Relaxed structures: Sb(0001) on Nb2O5(110) (B-type pentoxide structure)

The metal film is strained to fit the substrate, and the learned potential PET-MAD placed it. DFT then relaxed the substrate's upper half and the film's two nearest planes, with the rest of the film rigid.

The substrate's slab alone (32 Nb and 80 O atoms), relaxed in r2SCAN+rVV10:
112
Lattice="3.8886 6.6307 0 -18.3059 6.6307 0 0 0 31.1827" pbc="T T F"
O -11.446 4.59 5.5
O -5.897 4.59 5.5
O -0.349 4.59 5.5
O -13.106 11.22 5.5
O 0.239 0.98 5.635
O -12.519 7.611 5.635
O -6.97 7.611 5.635
O -1.422 7.611 5.635
Nb -5.351 2.82 6.123
Nb 0.198 2.82 6.123
Nb -12.559 9.451 6.123
Nb -7.011 9.451 6.123
O -15.605 7.196 6.574
O -10.056 7.196 6.574
O -4.508 7.196 6.574
O 1.041 7.196 6.574
O -3.671 3.055 6.653
Nb -11.754 6.073 6.728
Nb -6.205 6.073 6.728
Nb -0.657 6.073 6.728
O -16.429 9.686 6.653
O -10.88 9.686 6.653
O -5.332 9.686 6.653
Nb -13.414 12.704 6.728
O -6.533 2.692 7.504
O -0.985 2.692 7.504
O -13.742 9.323 7.504
O -8.193 9.323 7.504
O -13.21 5.454 7.614
O -7.662 5.454 7.614
O -2.113 5.454 7.614
O -14.87 12.084 7.614
Nb -2.621 1.779 7.975
Nb -15.379 8.409 7.975
Nb -9.83 8.409 7.975
Nb -4.281 8.409 7.975
O -10.501 5.135 8.111
O -4.952 5.135 8.111
O 0.596 5.135 8.111
O -12.161 11.765 8.111
O -17.244 7.551 8.455
O -11.695 7.551 8.455
O -6.147 7.551 8.455
O -0.598 7.551 8.455
O -14.446 7.197 9.093
O -8.897 7.197 9.093
O -3.348 7.197 9.093
O 2.2 7.197 9.093
O -8.596 3.235 9.247
O -3.047 3.235 9.247
Nb -9.064 5.09 9.238
Nb -3.516 5.09 9.238
Nb 2.033 5.09 9.238
O -15.805 9.866 9.247
O -10.256 9.866 9.247
Nb -10.724 11.721 9.238
Nb 0.161 1.072 10.203
O -5.756 2.877 10.216
O -0.207 2.877 10.216
O -12.744 5.55 10.235
O -7.196 5.55 10.235
O -1.647 5.55 10.235
Nb -12.596 7.702 10.203
Nb -7.047 7.702 10.203
Nb -1.499 7.702 10.203
O -12.964 9.507 10.216
O -7.416 9.507 10.216
O -14.404 12.181 10.235
O -9.945 5.213 10.954
O -4.397 5.213 10.954
O 1.152 5.213 10.954
O -11.605 11.844 10.954
O -16.678 7.627 11.316
O -11.13 7.627 11.316
O -5.581 7.627 11.316
O -0.032 7.627 11.316
Nb -11.813 4.404 11.419
Nb -6.264 4.404 11.419
Nb -0.716 4.404 11.419
Nb -13.473 11.034 11.419
O -1.202 0.672 11.787
O -13.96 7.303 11.787
O -8.411 7.303 11.787
O -2.862 7.303 11.787
O -7.885 3.457 11.886
O -2.336 3.457 11.886
O -15.094 10.088 11.886
O -9.545 10.088 11.886
Nb -15.436 6.704 12.669
Nb -9.888 6.704 12.669
Nb -4.339 6.704 12.669
Nb 1.21 6.704 12.669
O -5.215 3.102 12.764
O 0.334 3.102 12.764
O -11.608 5.585 12.83
O -6.059 5.585 12.83
O -0.51 5.585 12.83
O -12.423 9.732 12.764
O -6.875 9.732 12.764
O -13.268 12.216 12.83
Nb -9.078 3.324 13.265
Nb -3.53 3.324 13.265
Nb -16.287 9.955 13.265
Nb -10.738 9.955 13.265
O -9.13 5.167 13.756
O -3.581 5.167 13.756
O 1.968 5.167 13.756
O -10.79 11.798 13.756
O -2.977 1.555 13.894
O -15.734 8.185 13.894
O -10.186 8.185 13.894
O -4.637 8.185 13.894

The strained film alone (54 Sb atoms), relaxed in r2SCAN+rVV10:
54
Lattice="3.8886 6.6307 0 -18.3059 6.6307 0 0 0 31.1827" pbc="T T F"
Sb -5.108 2.158 16.035
Sb -8.744 4.368 16.035
Sb -1.345 4.368 16.035
Sb -12.379 6.578 16.035
Sb -4.981 6.578 16.035
Sb 2.417 6.578 16.035
Sb -16.015 8.789 16.035
Sb -8.617 8.789 16.035
Sb -12.253 10.999 16.035
Sb -2.622 2.17 17.542
Sb -6.258 4.38 17.542
Sb 1.14 4.38 17.542
Sb -17.292 6.59 17.542
Sb -9.894 6.59 17.542
Sb -2.496 6.59 17.542
Sb -13.53 8.801 17.542
Sb -6.132 8.801 17.542
Sb -9.768 11.011 17.542
Sb -0.087 2.229 19.859
Sb -11.122 4.439 19.859
Sb -3.723 4.439 19.859
Sb -14.757 6.649 19.859
Sb -7.359 6.649 19.859
Sb 0.039 6.649 19.859
Sb -10.995 8.86 19.859
Sb -3.597 8.859 19.859
Sb -14.631 11.07 19.859
Sb -5.02 2.229 21.369
Sb -8.656 4.439 21.369
Sb -1.257 4.439 21.369
Sb -12.291 6.649 21.369
Sb -4.893 6.649 21.369
Sb 2.505 6.649 21.369
Sb -15.927 8.86 21.369
Sb -8.529 8.86 21.369
Sb -12.165 11.07 21.369
Sb -2.554 2.229 23.64
Sb -6.189 4.439 23.64
Sb 1.209 4.439 23.64
Sb -17.224 6.649 23.64
Sb -9.825 6.649 23.64
Sb -2.427 6.649 23.64
Sb -13.461 8.86 23.64
Sb -6.063 8.86 23.64
Sb -9.699 11.07 23.64
Sb -0.087 2.229 25.151
Sb -11.122 4.439 25.151
Sb -3.723 4.439 25.151
Sb -14.757 6.649 25.151
Sb -7.359 6.649 25.151
Sb 0.039 6.649 25.151
Sb -10.995 8.86 25.151
Sb -3.597 8.859 25.151
Sb -14.631 11.07 25.151
